Relaxed surfaces of YCa4Si2Ni8 (I41/a)

Miller indices refer to the conventional cell with roughly a = 11.4 Å, c = 7.2 Å. A slab's termination, or an adsorbate's site, needn't be the most stable one. Unless it was free, the lattice is the bulk crystal's, which may come from another functional.

A (211) slab (16 Ca, 32 Ni, 8 Si and 4 Y atoms), relaxed in RPBE with the first 35 atoms held:
60
Lattice="8.987 0 0 -4.3964 12.9151 0 0 0 23.3932" pbc="T T F"
Ca 2.982 5.458 6.414
Ca 3.026 10.726 6.42
Ca 7.464 2.674 6.467
Ca -1.443 12.759 6.506
Y -1.488 7.499 6.629
Ni 5.131 4.033 8.028
Ni 5.288 6.643 8.021
Ni 2.947 8.08 8.046
Ni -1.491 10.109 8.05
Ni 5.131 1.306 8.061
Si 3.05 2.655 8.11
Ni -1.474 5.249 8.107
Ni 0.693 6.62 8.131
Si 0.725 9.15 8.133
Si 5.241 9.061 8.119
Ni 0.857 11.623 8.119
Ni 0.854 3.958 8.164
Ni 7.445 0.085 8.294
Ni 0.812 1.329 8.3
Ni -3.721 11.552 8.287
Ca 7.361 2.72 9.622
Ca 2.993 5.359 9.616
Y 3.028 10.411 9.69
Ca -1.382 12.877 9.712
Ca -1.45 7.774 9.809
Si 8.938 0.085 10.218
Ni 4.311 2.766 10.17
Ni -0.034 5.159 10.217
Ni 4.528 7.926 10.219
Ni 0.183 10.319 10.266
Ca 5.944 5.31 10.627
Ca 5.876 0.208 10.724
Y 1.465 2.673 10.746
Ca 1.5 7.726 10.82
Ca -2.868 10.365 10.815
Ni 8.21 1.514 12.145
Ni 3.705 11.79 12.12
Ni 1.409 0.131 12.162
Ni 3.608 1.473 12.288
Ni 5.916 2.876 12.284
Si 3.78 3.851 12.262
Si -0.693 4.058 12.294
Ni 1.517 5.038 12.333
Ni 3.805 6.51 12.277
Ni 3.714 9.106 12.256
Si 1.38 10.46 12.305
Ni -0.616 11.73 12.332
Ni -0.719 6.367 12.425
Ni 5.862 7.823 12.369
Ni -0.568 9.173 12.432
Y 5.917 5.287 14.02
Si -1.504 7.831 13.976
Ni 2.827 10.538 13.979
Ni 2.876 0.081 14.07
Ca 5.893 0.33 14.132
Ni 7.493 2.932 14.058
Ni 3.162 5.037 14.08
Ca 1.452 2.554 14.245
Ca 1.672 7.734 14.199
Ca -3.093 10.502 14.151

A (211) slab with N added as an adsorbate (16 Ca, 1 N, 32 Ni, 8 Si and 4 Y atoms), relaxed in RPBE with the first 36 atoms held:
61
Lattice="8.987 0 0 -4.3964 12.9151 0 0 0 23.3932" pbc="T T F"
Ca 1.45 2.557 6.646
Ca 1.659 7.717 6.691
Ca -3.11 10.502 6.74
Ni 2.872 0.076 6.823
Ca 5.891 0.324 6.757
Ni 7.481 2.951 6.813
Ni 3.158 5.028 6.816
Y 5.909 5.297 6.871
Si -1.51 7.839 6.924
Ni 2.803 10.512 6.884
Ni -0.724 6.365 8.466
Ni 5.853 7.825 8.525
Ni -0.564 9.176 8.463
Ni 3.604 1.471 8.604
Ni 5.916 2.879 8.601
Si 3.78 3.847 8.634
Si -0.698 4.055 8.592
Ni 1.512 5.036 8.561
Ni 3.802 6.506 8.617
Ni 3.704 9.104 8.632
Si 1.386 10.461 8.585
Ni -0.615 11.729 8.561
Ni 1.398 0.129 8.727
Ni 8.212 1.526 8.699
Ni 3.683 11.773 8.723
Y 1.465 2.673 10.147
Ca 1.5 7.726 10.074
Ca -2.868 10.365 10.079
Ca 5.876 0.208 10.169
Ca 5.944 5.31 10.266
Ni 0.183 10.319 10.627
Si 8.938 0.085 10.675
Ni 4.311 2.766 10.723
Ni -0.034 5.159 10.676
Ni 4.528 7.926 10.675
Ca -1.45 7.774 11.084
Y 3.022 10.372 11.209
Ca -1.374 12.874 11.246
Ca 2.984 5.372 11.331
Ca 7.375 2.751 11.352
Ni 7.487 0.061 12.611
Ni 0.822 1.317 12.617
Ni -3.721 11.555 12.615
Ni 0.847 3.956 12.749
Si 3.029 2.663 12.776
Ni -1.475 5.242 12.817
Ni 0.694 6.623 12.783
Si 5.232 9.06 12.782
Si 0.713 9.168 12.768
Ni -1.5 10.123 12.846
Ni 5.075 1.342 12.948
Ni 5.121 4.02 12.895
Ni 5.286 6.639 12.882
Ni 2.932 8.096 12.879
Ni 0.827 11.615 12.894
N 6.104 0.07 13.88
Y -1.497 7.508 14.267
Ca 7.345 2.25 14.534
Ca 2.998 5.484 14.521
Ca 3.05 10.884 14.539
Ca -1.631 12.747 14.452

A (211) slab with N added as an adsorbate (16 Ca, 1 N, 32 Ni, 8 Si and 4 Y atoms), relaxed in RPBE with the first 36 atoms held:
61
Lattice="8.987 0 0 -4.3964 12.9151 0 0 0 23.3932" pbc="T T F"
Ca 1.45 2.557 6.646
Ca 1.659 7.717 6.691
Ca -3.11 10.502 6.74
Ni 2.872 0.076 6.823
Ca 5.891 0.324 6.757
Ni 7.481 2.951 6.813
Ni 3.158 5.028 6.816
Y 5.909 5.297 6.871
Si -1.51 7.839 6.924
Ni 2.803 10.512 6.884
Ni -0.724 6.365 8.466
Ni 5.853 7.825 8.525
Ni -0.564 9.176 8.463
Ni 3.604 1.471 8.604
Ni 5.916 2.879 8.601
Si 3.78 3.847 8.634
Si -0.698 4.055 8.592
Ni 1.512 5.036 8.561
Ni 3.802 6.506 8.617
Ni 3.704 9.104 8.632
Si 1.386 10.461 8.585
Ni -0.615 11.729 8.561
Ni 1.398 0.129 8.727
Ni 8.212 1.526 8.699
Ni 3.683 11.773 8.723
Y 1.465 2.673 10.147
Ca 1.5 7.726 10.074
Ca -2.868 10.365 10.079
Ca 5.876 0.208 10.169
Ca 5.944 5.31 10.266
Ni 0.183 10.319 10.627
Si 8.938 0.085 10.675
Ni 4.311 2.766 10.723
Ni -0.034 5.159 10.676
Ni 4.528 7.926 10.675
Ca -1.45 7.774 11.084
Y 3.02 10.391 11.211
Ca 2.982 5.365 11.315
Ca -1.38 12.877 11.259
Ca 7.365 2.694 11.365
Ni 7.454 0.071 12.609
Ni 0.807 1.33 12.601
Ni -3.73 11.547 12.62
Ni 0.864 3.962 12.734
Ni -1.399 5.246 12.7
Si 3.076 2.678 12.795
Ni 0.693 6.643 12.769
Ni 2.94 8.079 12.846
Si 0.711 9.144 12.773
Si 5.253 9.066 12.793
Ni 0.857 11.62 12.79
Ni 5.13 1.315 12.879
Ni 5.185 6.686 12.901
Ni -1.497 10.084 12.858
Ni 5.11 4.077 12.98
N 6.13 5.399 13.97
Y -1.533 7.313 14.383
Ca -1.421 12.715 14.436
Ca 2.827 5.496 14.529
Ca 2.996 10.724 14.49
Ca 7.282 3.19 14.596

A (211) slab (16 Ca, 32 Ni, 8 Si and 4 Y atoms), relaxed in RPBE with the first 36 atoms held:
60
Lattice="8.987 0 0 -4.3964 12.9151 0 0 0 23.3932" pbc="T T F"
Ca 1.45 2.557 6.646
Ca 1.659 7.717 6.691
Ca -3.11 10.502 6.74
Ni 2.872 0.076 6.823
Ca 5.891 0.324 6.757
Ni 7.481 2.951 6.813
Ni 3.158 5.028 6.816
Y 5.909 5.297 6.871
Si -1.51 7.839 6.924
Ni 2.803 10.512 6.884
Ni -0.724 6.365 8.466
Ni 5.853 7.825 8.525
Ni -0.564 9.176 8.463
Ni 3.604 1.471 8.604
Ni 5.916 2.879 8.601
Si 3.78 3.847 8.634
Si -0.698 4.055 8.592
Ni 1.512 5.036 8.561
Ni 3.802 6.506 8.617
Ni 3.704 9.104 8.632
Si 1.386 10.461 8.585
Ni -0.615 11.729 8.561
Ni 1.398 0.129 8.727
Ni 8.212 1.526 8.699
Ni 3.683 11.773 8.723
Y 1.465 2.673 10.147
Ca 1.5 7.726 10.074
Ca -2.868 10.365 10.079
Ca 5.876 0.208 10.169
Ca 5.944 5.31 10.266
Ni 0.183 10.319 10.627
Si 8.938 0.085 10.675
Ni 4.311 2.766 10.723
Ni -0.034 5.159 10.676
Ni 4.528 7.926 10.675
Ca -1.45 7.774 11.084
Y 3.023 10.388 11.206
Ca 7.364 2.731 11.321
Ca 2.987 5.365 11.329
Ca -1.376 12.878 11.251
Ni 7.45 0.082 12.6
Ni 0.807 1.33 12.604
Ni -3.721 11.551 12.612
Ni 0.848 3.96 12.744
Si 3.053 2.655 12.793
Ni -1.475 5.254 12.802
Ni 0.69 6.621 12.779
Si 0.723 9.149 12.765
Si 5.238 9.06 12.775
Ni 0.861 11.621 12.788
Ni 5.132 1.305 12.857
Ni 5.125 4.039 12.884
Ni 5.287 6.644 12.886
Ni 2.945 8.078 12.865
Ni -1.492 10.105 12.86
Y -1.487 7.506 14.275
Ca -1.437 12.747 14.428
Ca 7.446 2.69 14.464
Ca 2.977 5.463 14.516
Ca 3.026 10.737 14.479
